Relaxed structures from a DFT study of W substituting for Mo at the (112)[1-10] symmetric tilt grain boundary in C11b MoSi2

They can include metastable forms and reference structures, such as a clean host or a free molecule. Learned potentials proposed many of the starting structures, and made any amorphous part.

A bicrystal and its third vector (Mo55Si112W), relaxed in r2SCAN:
168
Lattice="9.056 0 0 4.528 9.0347 0 0 0 28.1962" pbc="T T T"
Mo 1.132 0.517 0
Mo 5.66 0.517 0
Mo 5.66 5.034 0
Mo 10.188 5.034 0
Si 3.396 4.015 1.129
Si 7.924 4.015 1.129
Si 7.924 8.532 1.129
Si 12.452 8.532 1.129
Si 5.66 2.735 1.342
Si 10.188 2.735 1.342
Si 5.66 7.252 1.343
Si 10.188 7.252 1.343
Mo 3.396 1.692 2.2
Mo 7.924 1.692 2.2
Mo 3.396 6.21 2.2
Mo 7.924 6.21 2.2
Si 1.132 0.559 2.745
Si 5.66 0.559 2.745
Si 5.66 5.076 2.745
Si 10.188 5.076 2.745
Si 3.396 3.955 3.555
Si 7.924 3.955 3.555
Si 7.924 8.473 3.555
Si 12.452 8.473 3.555
Mo 5.66 2.82 4.09
Mo 10.188 2.82 4.09
Mo 5.66 7.338 4.09
Mo 10.188 7.338 4.09
Si 3.396 1.701 4.742
Si 7.924 1.701 4.742
Si 3.396 6.218 4.742
Si 7.924 6.218 4.742
Si 1.131 0.551 5.411
Si 5.659 0.551 5.411
Si 5.659 5.068 5.411
Si 10.187 5.068 5.411
Mo 3.395 3.953 6.087
Mo 7.923 3.953 6.087
Mo 7.923 8.47 6.087
Mo 12.451 8.47 6.087
Si 5.659 2.833 6.702
Si 10.187 2.833 6.702
Si 5.659 7.35 6.702
Si 10.187 7.35 6.702
Si 3.395 1.684 7.396
Si 7.923 1.684 7.396
Si 3.395 6.202 7.396
Si 7.923 6.201 7.396
Mo 1.131 0.564 8.012
Mo 5.659 0.564 8.012
Mo 5.659 5.081 8.012
Mo 10.187 5.081 8.012
Si 3.395 3.966 8.686
Si 7.923 3.966 8.687
Si 7.923 8.483 8.687
Si 12.451 8.484 8.687
Si 5.659 2.816 9.357
Si 10.187 2.816 9.357
Si 5.659 7.333 9.356
Si 10.187 7.333 9.356
Mo 3.395 1.697 10.011
Mo 7.923 1.697 10.009
Mo 3.395 6.214 10.006
Mo 7.923 6.214 10.009
Si 1.131 0.561 10.543
Si 5.659 0.561 10.543
Si 5.659 5.079 10.544
Si 10.187 5.079 10.544
Si 3.395 3.959 11.348
Si 7.923 3.958 11.353
Si 7.923 8.474 11.352
Si 12.451 8.476 11.352
Mo 5.658 2.826 11.9
Mo 10.188 2.826 11.9
Mo 5.658 7.341 11.899
Mo 10.187 7.341 11.899
Si 3.395 1.782 12.759
Si 7.923 1.782 12.756
Si 3.395 6.301 12.755
Si 7.923 6.3 12.756
Si 1.129 0.502 12.969
Si 5.66 0.502 12.969
Si 5.66 5.019 12.971
Si 10.186 5.019 12.971
W 3.394 4.002 14.098
Mo 7.922 3.999 14.098
Mo 7.922 8.519 14.098
Mo 12.45 8.519 14.098
Si 1.129 0.502 15.227
Si 5.659 0.502 15.227
Si 5.659 5.019 15.226
Si 10.185 5.019 15.226
Si 3.395 1.782 15.437
Si 7.923 1.782 15.44
Si 3.395 6.301 15.441
Si 7.923 6.3 15.44
Mo 5.657 2.826 16.296
Mo 10.188 2.826 16.296
Mo 5.658 7.341 16.297
Mo 10.187 7.341 16.297
Si 3.395 3.96 16.848
Si 7.923 3.958 16.844
Si 7.923 8.474 16.844
Si 12.451 8.476 16.844
Si 1.131 0.561 17.653
Si 5.659 0.562 17.653
Si 5.659 5.079 17.652
Si 10.187 5.079 17.652
Mo 3.395 1.697 18.185
Mo 7.923 1.697 18.187
Mo 3.395 6.214 18.189
Mo 7.923 6.214 18.187
Si 5.659 2.816 18.839
Si 10.187 2.816 18.84
Si 5.659 7.333 18.84
Si 10.187 7.333 18.84
Si 3.395 3.967 19.51
Si 7.923 3.966 19.509
Si 7.923 8.484 19.509
Si 12.451 8.484 19.509
Mo 1.131 0.564 20.184
Mo 5.659 0.564 20.184
Mo 5.659 5.081 20.184
Mo 10.187 5.081 20.184
Si 3.395 1.684 20.8
Si 7.923 1.684 20.8
Si 3.395 6.202 20.8
Si 7.923 6.202 20.8
Si 5.659 2.833 21.494
Si 10.187 2.833 21.494
Si 5.659 7.35 21.494
Si 10.187 7.35 21.494
Mo 3.395 3.953 22.109
Mo 7.923 3.953 22.109
Mo 7.923 8.47 22.109
Mo 12.451 8.471 22.109
Si 1.131 0.551 22.785
Si 5.659 0.551 22.785
Si 5.659 5.068 22.785
Si 10.187 5.068 22.785
Si 3.396 1.701 23.454
Si 7.923 1.701 23.454
Si 3.396 6.218 23.454
Si 7.924 6.218 23.454
Mo 5.66 2.82 24.106
Mo 10.188 2.82 24.106
Mo 5.66 7.338 24.106
Mo 10.188 7.338 24.106
Si 3.396 3.955 24.641
Si 7.924 3.955 24.641
Si 7.924 8.473 24.641
Si 12.452 8.473 24.641
Si 1.132 0.559 25.451
Si 5.66 0.559 25.451
Si 5.66 5.076 25.451
Si 10.188 5.076 25.451
Mo 3.396 1.692 25.996
Mo 7.924 1.692 25.996
Mo 3.396 6.21 25.996
Mo 7.924 6.21 25.996
Si 5.66 2.735 26.854
Si 10.188 2.735 26.854
Si 5.66 7.252 26.854
Si 10.188 7.252 26.854
Si 3.396 4.015 27.067
Si 7.924 4.015 27.067
Si 7.924 8.532 27.067
Si 12.452 8.532 27.067

A bicrystal and its third vector (Mo27Si56W), relaxed in r2SCAN:
84
Lattice="4.528 4.5174 0.0001 -4.528 4.5174 0.0001 0 0.0004 28.1963" pbc="T T T"
Mo -3.397 5.034 0.002
Mo 1.132 5.034 0.001
Si -1.133 4.014 1.131
Si 3.395 4.014 1.131
Si 1.131 2.734 1.346
Si 1.131 7.251 1.346
Mo -1.132 1.691 2.202
Mo -1.132 6.208 2.202
Si -3.397 5.075 2.747
Si 1.132 5.075 2.747
Si -1.132 3.954 3.558
Si 3.396 3.954 3.558
Mo 1.132 2.819 4.091
Mo 1.132 7.337 4.091
Si -1.132 1.7 4.744
Si -1.132 6.217 4.744
Si -3.396 5.067 5.414
Si 1.132 5.067 5.413
Mo -1.132 3.952 6.089
Mo 3.396 3.952 6.089
Si 1.132 2.832 6.704
Si 1.132 7.35 6.704
Si -1.132 1.683 7.398
Si -1.132 6.2 7.399
Mo -3.395 5.081 8.014
Mo 1.132 5.081 8.014
Si -1.131 3.966 8.688
Si 3.397 3.966 8.687
Si 1.133 2.816 9.358
Si 1.133 7.333 9.358
Mo -1.131 1.696 10.009
Mo -1.131 6.214 10.014
Si -3.395 5.079 10.545
Si 1.133 5.079 10.545
Si 3.397 3.959 11.349
Si -1.131 3.957 11.352
Mo 1.133 2.825 11.902
Mo 1.133 7.343 11.902
Si -1.131 1.784 12.757
Si -1.13 6.3 12.759
Si -3.394 5.018 12.972
Si 1.134 5.018 12.972
Mo -1.131 4.002 14.1
W 3.397 4.003 14.099
Si -3.394 5.02 15.227
Si 1.132 5.02 15.227
Si -1.131 1.786 15.444
Si -1.131 6.302 15.441
Mo 1.134 2.828 16.297
Mo 1.133 7.345 16.297
Si -1.131 3.96 16.848
Si 3.397 3.961 16.85
Si -3.395 5.082 17.654
Si 1.133 5.082 17.654
Mo -1.131 1.7 18.189
Mo -1.131 6.217 18.186
Si 1.133 2.818 18.841
Si 1.133 7.336 18.841
Si -1.131 3.969 19.511
Si 3.397 3.969 19.512
Mo -3.395 5.084 20.185
Mo 1.132 5.084 20.185
Si -1.132 1.687 20.801
Si -1.132 6.204 20.8
Si 1.132 2.836 21.495
Si 1.132 7.353 21.495
Mo -1.132 3.955 22.11
Mo 3.396 3.955 22.11
Si -3.396 5.07 22.786
Si 1.132 5.07 22.786
Si -1.132 1.703 23.455
Si -1.132 6.221 23.455
Mo 1.132 2.822 24.108
Mo 1.132 7.34 24.108
Si -1.132 3.957 24.641
Si 3.396 3.957 24.641
Si -3.396 5.078 25.452
Si 1.132 5.077 25.452
Mo -1.132 1.693 25.997
Mo -1.132 6.211 25.997
Si 1.132 2.736 26.853
Si 1.132 7.253 26.853
Si -1.132 4.016 27.068
Si 3.397 4.016 27.068

A bicrystal and its third vector (Mo13Si28W), relaxed in r2SCAN:
42
Lattice="4.528 0 0 0 4.5174 0 0.0002 0 28.1935" pbc="T T T"
Mo 1.13 0.518 0
Si 3.393 4.016 1.131
Si 1.129 2.735 1.345
Mo 3.393 1.693 2.201
Si 1.129 0.559 2.746
Si 3.393 3.956 3.557
Mo 1.129 2.821 4.091
Si 3.393 1.702 4.743
Si 1.13 0.551 5.412
Mo 3.394 3.954 6.089
Si 1.131 2.834 6.703
Si 3.395 1.685 7.398
Mo 1.131 0.565 8.014
Si 3.395 3.967 8.686
Si 1.132 2.817 9.358
Mo 3.396 1.698 10.011
Si 1.132 0.563 10.545
Si 3.396 3.959 11.345
Mo 1.132 2.826 11.902
Si 3.396 1.785 12.757
Si 1.132 0.501 12.972
W 3.396 4.003 14.097
Si 1.134 0.501 15.223
Si 3.397 1.785 15.437
Mo 1.133 2.827 16.292
Si 3.397 3.96 16.849
Si 1.133 0.564 17.65
Mo 3.397 1.7 18.184
Si 1.133 2.818 18.836
Si 3.397 3.969 19.509
Mo 1.133 0.567 20.181
Si 3.397 1.686 20.797
Si 1.133 2.836 21.492
Mo 3.396 3.955 22.106
Si 1.132 0.553 22.782
Si 3.396 1.703 23.451
Mo 1.132 2.822 24.104
Si 3.396 3.957 24.638
Si 1.131 0.561 25.448
Mo 3.395 1.693 25.993
Si 1.131 2.736 26.85
Si 3.396 4.016 27.064
